Relaxed point defects in Ag2HgGeTeSe3 (Cm)

Each is one defect in a periodic cell, named by the atoms that it adds and removes. Nearby atoms may have rearranged, and its site needn't be the most stable one. Unless it was free, the lattice is the bulk crystal's, which may come from another functional.

One Ag vacancy (Ag11Ge6Hg6Se18Te6), relaxed in r2SCAN+rVV10:
47
Lattice="8.4717 -4.1739 -6.0052 4.3979 -8.3478 6.0854 8.1476 -8.3478 -24.1811" pbc="T T T"
Ag 12.56 -10.625 -24.13
Ag 16.912 -14.869 -24.045
Se 19.172 -19.063 -22.747
Se 10.345 -10.58 -22.672
Se 14.666 -14.787 -22.636
Hg 14.367 -12.527 -21.067
Te 16.554 -16.693 -19.599
Te 7.918 -8.409 -19.597
Te 12.131 -12.792 -19.456
Ag 12.737 -10.402 -18.248
Se 14.455 -14.29 -16.739
Se 10.566 -10.267 -16.625
Se 6.185 -6.122 -16.603
Hg 14.491 -16.521 -15.275
Hg 10.272 -12.674 -15.31
Ge 14.587 -12.501 -15.184
Ge 10.317 -8.381 -15.168
Se 16.886 -16.721 -13.802
Se 12.645 -12.475 -13.803
Se 8.372 -8.418 -13.796
Ag 12.75 -14.421 -12.092
Ag 12.785 -10.544 -12.056
Ag 8.439 -6.475 -12.075
Ag 8.302 -10.289 -11.902
Se 10.536 -10.652 -10.607
Se 14.824 -14.818 -10.536
Se 6.273 -6.361 -10.541
Hg 10.354 -8.357 -9.151
Ge 10.377 -12.529 -9.125
Te 8.123 -8.381 -7.493
Te 3.86 -4.058 -7.483
Te 12.377 -12.482 -7.431
Ag 8.606 -6.038 -6.101
Ag 8.588 -10.692 -5.963
Se 2.091 -1.884 -4.581
Se 10.669 -10.219 -4.479
Se 6.414 -6.106 -4.541
Hg 6.15 -8.367 -3.07
Ge 6.253 -4.169 -3.129
Ge 10.546 -8.304 -3.036
Hg 10.669 -12.481 -2.858
Se 4.294 -4.148 -1.78
Se 8.566 -8.355 -1.704
Ag 4.416 -5.984 0.075
Ag 8.82 -10.126 0.223
Ge 6.322 -8.347 2.986
Se 4.518 -8.103 4.488
